Relaxed structures from a DFT study of the reaction SiH4(g) → SiH3* + H* (dissociative adsorption) at the two atoms of one dimer (bare Si and bare Si) on clean Si(001)-2×1, strained by −3.0% in its plane

They can include metastable forms and reference structures, such as a clean host or a free molecule. Learned potentials proposed many of the starting structures, and made any amorphous part.

A slab (H36Si113), relaxed in r2SCAN+rVV10 with the first 64 atoms held:
149
Lattice="14.9135 0 0 0 14.9135 0 0 0 25" pbc="T T F"
H 1.864 0.753 6
H 5.593 0.753 6
H 9.321 0.753 6
H 13.049 0.753 6
H 1.864 2.975 6
H 5.593 2.975 6
H 9.321 2.975 6
H 13.049 2.975 6
H 1.864 4.482 6
H 5.593 4.482 6
H 9.321 4.482 6
H 13.049 4.482 6
H 1.864 6.704 6
H 5.593 6.704 6
H 9.321 6.704 6
H 13.049 6.704 6
H 1.864 8.21 6
H 5.593 8.21 6
H 9.321 8.21 6
H 13.049 8.21 6
H 1.864 10.432 6
H 5.593 10.432 6
H 9.321 10.432 6
H 13.049 10.432 6
H 1.864 11.938 6
H 5.593 11.938 6
H 9.321 11.938 6
H 13.049 11.938 6
H 1.864 14.16 6
H 5.593 14.16 6
H 9.321 14.16 6
H 13.049 14.16 6
Si 1.864 1.864 6.993
Si 5.593 1.864 6.993
Si 9.321 1.864 6.993
Si 13.049 1.864 6.993
Si 1.864 5.593 6.993
Si 5.593 5.593 6.993
Si 9.321 5.593 6.993
Si 13.049 5.593 6.993
Si 1.864 9.321 6.993
Si 5.593 9.321 6.993
Si 9.321 9.321 6.993
Si 13.049 9.321 6.993
Si 1.864 13.049 6.993
Si 5.593 13.049 6.993
Si 9.321 13.049 6.993
Si 13.049 13.049 6.993
Si 0 1.864 8.38
Si 3.728 1.864 8.38
Si 7.457 1.864 8.38
Si 11.185 1.864 8.38
Si 0 5.593 8.38
Si 3.728 5.593 8.38
Si 7.457 5.593 8.38
Si 11.185 5.593 8.38
Si 0 9.321 8.38
Si 3.728 9.321 8.38
Si 7.457 9.321 8.38
Si 11.185 9.321 8.38
Si 0 13.049 8.38
Si 3.728 13.049 8.38
Si 7.457 13.049 8.38
Si 11.185 13.049 8.38
Si 3.747 0 9.766
Si 7.398 0 9.771
Si 11.203 0 9.767
Si 14.85 0 9.77
Si 3.79 3.727 9.768
Si 7.441 3.726 9.762
Si 11.246 3.729 9.773
Si 14.891 3.729 9.768
Si 3.747 7.457 9.763
Si 7.395 7.457 9.765
Si 11.206 7.457 9.765
Si 14.851 7.457 9.77
Si 3.79 11.186 9.768
Si 7.441 11.188 9.762
Si 11.246 11.184 9.773
Si 14.891 11.184 9.768
Si 1.841 0 11.063
Si 9.3 0 11.069
Si 1.886 3.728 11.062
Si 9.34 3.729 11.067
Si 1.843 7.457 11.062
Si 9.298 7.456 11.056
Si 1.886 11.184 11.062
Si 9.34 11.185 11.066
Si 5.564 0 11.245
Si 13.018 -0.001 11.249
Si 5.626 3.723 11.237
Si 5.563 7.457 11.239
Si 13.02 7.456 11.249
Si 5.626 11.191 11.237
Si 13.077 3.733 11.254
Si 13.077 11.179 11.254
Si 1.865 1.865 12.426
Si 9.324 1.866 12.431
Si 1.871 5.593 12.425
Si 9.318 5.595 12.42
Si 1.871 9.32 12.427
Si 9.319 9.318 12.417
Si 1.865 13.048 12.426
Si 9.324 13.048 12.433
Si 5.596 1.864 12.675
Si 13.048 1.865 12.681
Si 5.606 5.586 12.658
Si 13.045 5.599 12.689
Si 5.606 9.328 12.659
Si 13.046 9.313 12.691
Si 13.048 13.047 12.68
Si 5.597 13.05 12.674
Si 0.088 1.744 13.979
Si 7.546 1.748 13.98
Si 3.644 1.984 13.975
Si 11.098 1.985 13.987
Si 3.661 5.461 13.96
Si 11.07 5.492 13.964
Si 0.098 5.709 13.977
Si 7.545 5.723 13.968
Si 0.098 9.199 13.979
Si 7.546 9.191 13.966
Si 11.069 9.422 13.963
Si 3.662 9.457 13.963
Si 3.644 12.934 13.974
Si 11.099 12.928 13.989
Si 0.089 13.165 13.978
Si 7.545 13.167 13.981
Si 2.74 0.002 14.719
Si 10.195 0 14.727
Si 0.998 3.724 14.719
Si 8.44 3.738 14.713
Si 2.803 7.459 14.693
Si 0.998 11.185 14.719
Si 8.44 11.176 14.712
Si 10.233 7.457 14.884
Si 7.992 0.001 15.515
Si 3.202 3.73 15.511
Si 10.641 3.745 15.504
Si 0.614 7.454 15.494
Si 7.936 7.458 15.536
Si 3.202 11.188 15.512
Si 10.64 11.168 15.504
Si 0.538 14.911 15.514
H 12.852 6.218 16.576
H 10.79 7.462 16.593
H 12.849 8.71 16.56
Si 12.266 7.467 17.09
H 12.127 7.476 18.562

A slab (H36Si113), relaxed in r2SCAN+rVV10 with the first 64 atoms held:
149
Lattice="14.9135 0 0 0 14.9135 0 0 0 25" pbc="T T F"
H 1.864 0.753 6
H 5.593 0.753 6
H 9.321 0.753 6
H 13.049 0.753 6
H 1.864 2.975 6
H 5.593 2.975 6
H 9.321 2.975 6
H 13.049 2.975 6
H 1.864 4.482 6
H 5.593 4.482 6
H 9.321 4.482 6
H 13.049 4.482 6
H 1.864 6.704 6
H 5.593 6.704 6
H 9.321 6.704 6
H 13.049 6.704 6
H 1.864 8.21 6
H 5.593 8.21 6
H 9.321 8.21 6
H 13.049 8.21 6
H 1.864 10.432 6
H 5.593 10.432 6
H 9.321 10.432 6
H 13.049 10.432 6
H 1.864 11.938 6
H 5.593 11.938 6
H 9.321 11.938 6
H 13.049 11.938 6
H 1.864 14.16 6
H 5.593 14.16 6
H 9.321 14.16 6
H 13.049 14.16 6
Si 1.864 1.864 6.993
Si 5.593 1.864 6.993
Si 9.321 1.864 6.993
Si 13.049 1.864 6.993
Si 1.864 5.593 6.993
Si 5.593 5.593 6.993
Si 9.321 5.593 6.993
Si 13.049 5.593 6.993
Si 1.864 9.321 6.993
Si 5.593 9.321 6.993
Si 9.321 9.321 6.993
Si 13.049 9.321 6.993
Si 1.864 13.049 6.993
Si 5.593 13.049 6.993
Si 9.321 13.049 6.993
Si 13.049 13.049 6.993
Si 0 1.864 8.38
Si 3.728 1.864 8.38
Si 7.457 1.864 8.38
Si 11.185 1.864 8.38
Si 0 5.593 8.38
Si 3.728 5.593 8.38
Si 7.457 5.593 8.38
Si 11.185 5.593 8.38
Si 0 9.321 8.38
Si 3.728 9.321 8.38
Si 7.457 9.321 8.38
Si 11.185 9.321 8.38
Si 0 13.049 8.38
Si 3.728 13.049 8.38
Si 7.457 13.049 8.38
Si 11.185 13.049 8.38
Si 3.749 0 9.766
Si 7.397 0 9.771
Si 11.203 0 9.766
Si 14.852 0 9.769
Si 3.791 3.728 9.77
Si 7.436 3.727 9.764
Si 11.244 3.728 9.77
Si 14.894 3.728 9.766
Si 3.748 7.457 9.766
Si 7.393 7.457 9.767
Si 11.204 7.457 9.764
Si 14.851 7.457 9.768
Si 3.792 11.185 9.77
Si 7.437 11.186 9.765
Si 11.245 11.185 9.771
Si 14.895 11.185 9.766
Si 1.843 0 11.062
Si 9.3 0 11.068
Si 1.887 3.729 11.064
Si 9.338 3.729 11.063
Si 1.841 7.457 11.062
Si 9.296 7.457 11.058
Si 1.888 11.185 11.063
Si 9.34 11.185 11.065
Si 5.565 0 11.248
Si 13.02 0 11.245
Si 5.623 3.73 11.248
Si 13.079 3.728 11.245
Si 5.563 7.457 11.246
Si 13.02 7.457 11.244
Si 5.624 11.184 11.248
Si 13.079 11.184 11.245
Si 1.866 1.864 12.426
Si 9.324 1.867 12.43
Si 1.863 5.594 12.427
Si 9.317 5.592 12.418
Si 1.865 9.321 12.426
Si 9.32 9.319 12.419
Si 1.867 13.05 12.426
Si 9.324 13.049 12.43
Si 5.597 1.865 12.679
Si 13.051 1.864 12.676
Si 5.599 5.594 12.678
Si 13.047 5.592 12.674
Si 5.601 9.319 12.679
Si 13.048 9.32 12.676
Si 5.598 13.049 12.677
Si 13.052 13.05 12.674
Si 11.08 5.479 13.949
Si 0.089 1.743 13.976
Si 7.549 1.749 13.982
Si 3.643 1.985 13.977
Si 11.102 1.985 13.981
Si 3.642 5.478 13.975
Si 0.084 5.709 13.975
Si 7.552 5.719 13.978
Si 0.086 9.201 13.976
Si 7.555 9.192 13.979
Si 3.643 9.44 13.976
Si 11.082 9.434 13.953
Si 3.644 12.933 13.976
Si 11.104 12.933 13.979
Si 0.09 13.166 13.976
Si 7.548 13.164 13.982
Si 2.739 0.002 14.72
Si 10.199 0.002 14.724
Si 0.99 3.727 14.718
Si 8.454 3.734 14.718
Si 2.737 7.459 14.721
Si 0.991 11.183 14.719
Si 8.452 11.178 14.719
Si 10.283 7.456 14.862
Si 7.997 -0.001 15.514
Si 3.192 3.732 15.511
Si 10.66 3.743 15.503
Si 0.531 7.456 15.513
Si 7.992 7.455 15.532
Si 3.195 11.186 15.512
Si 10.66 11.176 15.498
Si 0.537 14.912 15.514
H 11.261 7.419 16.38
Si 10.826 7.469 17.867
H 10.049 6.244 18.125
H 10.061 8.713 18.052
H 12.128 7.488 18.572
